Relaxed crystal structures

SrNpS2 (R-3m), relaxed in r2SCAN:
{"group": "R-3m", "cell": {"a": 4.104, "c": 20.502}, "sites": [["Np", "3a", 0, 0, 0], ["Sr", "3b", 0, 0, 0.5], ["S", "6c", 0, 0, 0.2544]]}
